Relaxed structures: Fm-3m NaCl(100) on R-3m SrCN2(11-20)

7 cells of NaCl(100) on 3 of SrCN2(11-20), with [001] along [1-10-1]; the film is strained by −0.3% and −3.8% in the plane and +1.0% along its normal. The learned potential PET-MAD placed the film on the substrate, for up to three pairs of terminations. DFT then relaxed up to 6 Å on each side of the interface, with the rest of the substrate held and the rest of the film rigid, and the same atoms of each slab alone.

The interface (30 C, 49 Cl, 60 N, 49 Na and 30 Sr atoms), relaxed in r2SCAN+rVV10:
218
Lattice="5.533 0 0 2.597 18.7085 0 0 0 51.2" pbc="T T F"
C 2.785 0.012 6.845
C 5.495 6.248 6.845
C 2.672 12.485 6.845
N 3.799 0.703 6.853
Sr 4.147 3.13 6.934
N 4.482 5.555 6.875
N 0.976 6.94 6.853
Sr 1.325 9.366 6.934
N 1.659 11.791 6.875
N 3.686 13.176 6.853
Sr 4.035 15.602 6.934
N 4.369 18.028 6.875
Sr 0.011 0.004 8.655
N 2.483 3.634 8.745
Sr 2.721 6.241 8.655
N 5.193 9.87 8.745
Sr 5.431 12.477 8.655
N 2.37 16.106 8.745
N 5.787 2.61 8.768
C 1.369 3.121 8.762
N 2.965 8.847 8.768
C 4.079 9.357 8.762
N 5.675 15.083 8.768
C 6.789 15.593 8.762
C 2.769 -0.001 10.703
N 3.892 0.503 10.702
N 4.357 5.734 10.714
C 5.48 6.236 10.703
N 1.069 6.739 10.702
N 7.067 11.97 10.714
C 2.656 12.472 10.703
N 3.779 12.975 10.702
N 4.244 18.206 10.714
Sr 4.125 3.118 10.755
Sr 1.302 9.355 10.755
Sr 4.011 15.591 10.755
Sr 0 0 12.707
N 5.765 2.61 12.707
C 1.355 3.118 12.707
N 2.478 3.626 12.707
Sr 2.71 6.236 12.707
N 2.942 8.846 12.707
C 4.065 9.354 12.707
N 5.188 9.863 12.707
Sr 5.42 12.472 12.707
N 5.652 15.082 12.707
C 6.775 15.59 12.707
N 2.365 16.099 12.707
C 2.767 0 14.683
N 3.889 0.508 14.683
Sr 4.122 3.118 14.683
N 4.354 5.728 14.683
C 5.476 6.236 14.683
N 1.066 6.744 14.683
Sr 1.298 9.354 14.683
N 7.064 11.964 14.683
C 2.654 12.472 14.683
N 3.776 12.981 14.683
Sr 4.008 15.59 14.683
N 4.241 18.2 14.683
Sr 0 0 16.659
N 5.765 2.61 16.659
C 1.355 3.118 16.659
N 2.478 3.626 16.659
Sr 2.71 6.236 16.659
N 2.942 8.846 16.659
C 4.065 9.354 16.659
N 5.188 9.863 16.659
Sr 5.42 12.472 16.659
N 5.652 15.082 16.659
C 6.775 15.59 16.659
N 2.365 16.099 16.659
C 2.767 0 18.635
N 3.889 0.508 18.635
Sr 4.122 3.118 18.635
N 4.354 5.728 18.635
C 5.476 6.236 18.635
N 1.066 6.744 18.635
Sr 1.298 9.354 18.635
N 7.064 11.964 18.635
C 2.654 12.472 18.635
N 3.776 12.981 18.635
Sr 4.008 15.59 18.635
N 4.241 18.2 18.635
N 5.177 9.867 20.533
N 5.687 15.085 20.504
Sr 5.536 0.039 20.595
Sr 2.709 6.202 20.595
N 2.965 8.791 20.583
C 4.072 9.33 20.559
Sr 5.433 12.477 20.573
C 6.792 15.619 20.555
N 2.366 16.155 20.603
N 5.733 2.665 20.715
C 1.345 3.123 20.711
N 2.491 3.579 20.706
Sr 1.306 9.391 22.527
N 7.13 11.953 22.499
C 2.705 12.483 22.528
Sr 4.061 15.58 22.526
N 4.284 18.222 22.55
C 2.81 0.004 22.614
C 5.455 6.25 22.617
N 1.039 6.757 22.571
N 3.812 13.013 22.556
N 3.935 0.498 22.683
N 4.335 5.742 22.667
Sr 4.1 3.125 22.811
N 5.982 14.918 23.989
N 4.989 10.101 24.073
C 3.96 9.482 24.281
C 7.007 15.523 24.255
Sr 5.526 12.51 24.381
Sr 2.668 6.374 24.457
N 2.911 8.862 24.503
N 2.52 16.12 24.539
Sr 2.682 18.606 24.459
N 0.344 2.381 24.691
C 1.312 3.144 24.682
N 2.28 3.907 24.68
Cl 2.516 12.488 26.475
Na 2.48 9.729 26.702
Na 2.569 15.248 26.781
Na 5.431 2.028 27.226
Na 2.539 4.258 27.242
Cl 2.687 1.618 27.404
Cl 5.283 4.662 27.384
Cl 2.503 7.048 27.401
Cl 2.535 17.949 27.415
Cl 5.293 9.91 27.496
Cl 5.304 15.058 27.456
Na 5.274 7.274 27.669
Na 5.308 17.709 27.668
Na 4.999 12.48 27.782
Na 2.636 1.804 30.21
Cl 5.401 1.807 30.223
Cl 2.571 4.474 30.217
Na 5.337 4.473 30.205
Cl 2.533 9.852 30.221
Cl 2.509 15.133 30.191
Na 2.543 7.154 30.257
Cl 5.311 7.157 30.343
Na 5.302 9.813 30.266
Na 5.277 15.17 30.252
Na 2.497 17.838 30.259
Cl 5.261 17.823 30.342
Na 2.465 12.49 30.384
Cl 5.249 12.495 30.371
Cl 2.611 1.803 33.086
Na 5.378 1.803 33.086
Na 2.587 4.476 33.086
Cl 5.354 4.476 33.086
Cl 2.563 7.148 33.086
Na 5.329 7.148 33.086
Na 2.538 9.821 33.086
Cl 5.305 9.821 33.086
Cl 2.514 12.494 33.086
Na 5.281 12.494 33.086
Na 2.49 15.166 33.086
Cl 5.257 15.166 33.086
Na 5.232 17.839 33.086
Cl 7.999 17.839 33.086
Na 2.611 1.803 35.89
Cl 5.378 1.803 35.89
Cl 2.587 4.476 35.89
Na 5.354 4.476 35.89
Na 2.563 7.148 35.89
Cl 5.329 7.148 35.89
Cl 2.538 9.821 35.89
Na 5.305 9.821 35.89
Na 2.514 12.494 35.89
Cl 5.281 12.494 35.89
Cl 2.49 15.166 35.89
Na 5.257 15.166 35.89
Cl 5.232 17.839 35.89
Na 7.999 17.839 35.89
Cl 2.611 1.803 38.695
Na 5.378 1.803 38.695
Na 2.587 4.476 38.695
Cl 5.354 4.476 38.695
Cl 2.563 7.148 38.695
Na 5.329 7.148 38.695
Na 2.538 9.821 38.695
Cl 5.305 9.821 38.695
Cl 2.514 12.494 38.695
Na 5.281 12.494 38.695
Na 2.49 15.166 38.695
Cl 5.257 15.166 38.695
Na 5.232 17.839 38.695
Cl 7.999 17.839 38.695
Na 2.624 1.809 41.517
Cl 5.382 1.806 41.484
Cl 2.592 4.479 41.484
Na 5.366 4.482 41.517
Na 2.575 7.155 41.517
Cl 5.334 7.151 41.484
Cl 2.543 9.824 41.484
Na 5.318 9.827 41.517
Na 2.527 12.5 41.517
Cl 5.285 12.496 41.484
Cl 2.495 15.169 41.484
Na 5.269 15.172 41.517
Na 2.479 17.845 41.517
Cl 5.237 17.842 41.484
Na 5.384 1.806 44.244
Na 2.593 4.478 44.244
Na 5.335 7.151 44.244
Na 2.545 9.824 44.244
Na 5.287 12.496 44.244
Na 2.496 15.169 44.244
Na 5.238 17.842 44.244
Cl 2.617 1.805 44.356
Cl 5.359 4.477 44.356
Cl 2.569 7.15 44.356
Cl 5.311 9.823 44.356
Cl 2.52 12.495 44.356
Cl 5.262 15.168 44.356
Cl 8.005 17.84 44.356

The strained slab of Fm-3m NaCl(100) alone (49 Cl and 49 Na atoms), relaxed in r2SCAN+rVV10:
98
Lattice="5.533 0 0 2.597 18.7085 0 0 0 30.24" pbc="T T F"
Cl 2.626 1.811 6.658
Cl 5.369 4.483 6.66
Cl 2.575 7.154 6.664
Cl 5.32 9.827 6.662
Cl 2.531 12.499 6.659
Cl 5.275 15.172 6.658
Cl 2.482 17.846 6.661
Na 5.392 1.813 6.776
Na 2.603 4.483 6.777
Na 5.341 7.155 6.775
Na 2.554 9.827 6.777
Na 5.296 12.501 6.776
Na 2.509 15.175 6.775
Na 5.247 17.847 6.778
Na 2.622 1.81 9.484
Cl 5.388 1.808 9.522
Cl 2.599 4.481 9.526
Na 5.367 4.481 9.478
Na 2.57 7.156 9.489
Cl 5.336 7.154 9.526
Cl 2.547 9.827 9.525
Na 5.315 9.829 9.485
Na 2.526 12.5 9.48
Cl 5.291 12.499 9.524
Cl 2.503 15.171 9.523
Na 5.272 15.17 9.482
Na 2.477 17.844 9.485
Cl 5.244 17.844 9.523
Cl 2.621 1.809 12.311
Na 5.387 1.809 12.311
Na 2.596 4.481 12.311
Cl 5.363 4.481 12.311
Cl 2.572 7.154 12.311
Na 5.339 7.154 12.311
Na 2.548 9.826 12.311
Cl 5.315 9.826 12.311
Cl 2.524 12.499 12.311
Na 5.29 12.499 12.311
Na 2.5 15.172 12.311
Cl 5.266 15.172 12.311
Na 5.242 17.844 12.311
Cl 8.008 17.844 12.311
Na 2.621 1.809 15.116
Cl 5.387 1.809 15.116
Cl 2.596 4.481 15.116
Na 5.363 4.481 15.116
Na 2.572 7.154 15.116
Cl 5.339 7.154 15.116
Cl 2.548 9.826 15.116
Na 5.315 9.826 15.116
Na 2.524 12.499 15.116
Cl 5.29 12.499 15.116
Cl 2.5 15.172 15.116
Na 5.266 15.172 15.116
Cl 5.242 17.844 15.116
Na 8.008 17.844 15.116
Cl 2.621 1.809 17.92
Na 5.387 1.809 17.92
Na 2.596 4.481 17.92
Cl 5.363 4.481 17.92
Cl 2.572 7.154 17.92
Na 5.339 7.154 17.92
Na 2.548 9.826 17.92
Cl 5.315 9.826 17.92
Cl 2.524 12.499 17.92
Na 5.29 12.499 17.92
Na 2.5 15.172 17.92
Cl 5.266 15.172 17.92
Na 5.242 17.844 17.92
Cl 8.008 17.844 17.92
Na 2.633 1.815 20.742
Cl 5.392 1.811 20.71
Cl 2.601 4.484 20.71
Na 5.376 4.487 20.742
Na 2.585 7.16 20.742
Cl 5.343 7.156 20.71
Cl 2.553 9.829 20.71
Na 5.327 9.832 20.742
Na 2.537 12.505 20.742
Cl 5.295 12.502 20.71
Cl 2.504 15.174 20.71
Na 5.279 15.178 20.742
Cl 5.246 17.847 20.71
Na 2.488 17.85 20.742
Na 5.393 1.811 23.47
Na 2.603 4.484 23.47
Na 5.345 7.156 23.47
Na 2.554 9.829 23.47
Na 5.296 12.502 23.47
Na 2.506 15.174 23.47
Na 5.248 17.847 23.47
Cl 2.627 1.81 23.582
Cl 5.369 4.483 23.582
Cl 2.578 7.155 23.582
Cl 5.32 9.828 23.582
Cl 2.53 12.501 23.582
Cl 5.272 15.173 23.582
Cl 2.481 17.846 23.582
